Relaxed structures from a DFT study of the aqueous cleavage of the Zr-N bond of Zr(OH)3-NH2 (a cluster model of the oxidised surface of a nitride of Zr) by F⁻; 3 further explicit waters

They can include metastable forms and fragments. Learned potentials proposed many of the starting structures.

The reactants' complex (1 F, 11 H, 1 N, 6 O and 1 Zr atoms, charge -1, singlet), relaxed in B3LYP-D4 in a continuum of water:
20
pbc="F F F"
O 1.569 1.538 -0.251
Zr 0.631 -0.103 0.589
O -1.041 0.977 1.03
O 1.783 -1.495 -0.374
N -0.613 -2.014 1.407
F -2.314 1.349 -1.406
O -0.256 3.018 -1.739
O -0.691 -0.512 -1.273
O 1.524 -0.119 2.397
H 2.411 1.426 -0.715
H -1.668 1.222 0.319
H 1.602 -2.013 -1.168
H -0.009 -2.793 1.681
H -1.185 -1.786 2.225
H 0.43 2.53 -1.224
H -1.06 2.449 -1.649
H -0.239 -0.681 -2.113
H -1.389 0.225 -1.429
H -1.255 -2.381 0.699
H 1.772 -0.838 2.993

The products' complex (1 F, 11 H, 1 N, 6 O and 1 Zr atoms, charge -1, singlet), relaxed in B3LYP-D4 in a continuum of water:
20
pbc="F F F"
O -1.623 1.668 0.308
Zr -1.216 -0.321 0.652
O 0.899 0.396 0.04
O -0.19 -2.174 0.898
N 1.051 2.296 -1.856
F -1.363 -0.916 -1.309
O 2.021 -2.072 -0.543
O -0.866 0.017 2.659
O -3.159 -0.89 0.957
H -0.981 2.372 0.147
H 0.972 1.114 -0.682
H 0.055 -2.41 1.803
H 1.854 2.186 -2.479
H 0.216 2.28 -2.448
H 1.207 -2.241 0.024
H 2.773 -2.349 0
H 1.483 -0.349 -0.232
H -0.519 -0.634 3.282
H 1.113 3.238 -1.463
H -3.726 -1.211 0.242

An intermediate (1 F, 11 H, 1 N, 6 O and 1 Zr atoms, charge -1, singlet), relaxed in B3LYP-D4 in a continuum of water:
20
pbc="F F F"
O -1.125 0.625 -1.374
Zr -0.614 -0.868 -0.067
O -1.636 -0.021 1.521
O 1.223 0.164 0.102
N 0.358 -1.956 -2.015
F -2.167 -2.085 -0.599
O 0.283 -2.388 0.993
O -1.236 2.683 1.772
O 1.16 2.801 0.283
H -0.599 1.269 -1.863
H -1.692 -0.469 2.377
H 1.935 -0.248 0.61
H 1.315 -1.646 -2.201
H -0.177 -1.772 -2.868
H 1.212 -2.515 1.224
H -0.396 2.802 1.276
H -1.408 1.71 1.71
H 0.397 -2.973 -1.91
H 1.246 1.801 0.218
H 1.92 3.087 0.811
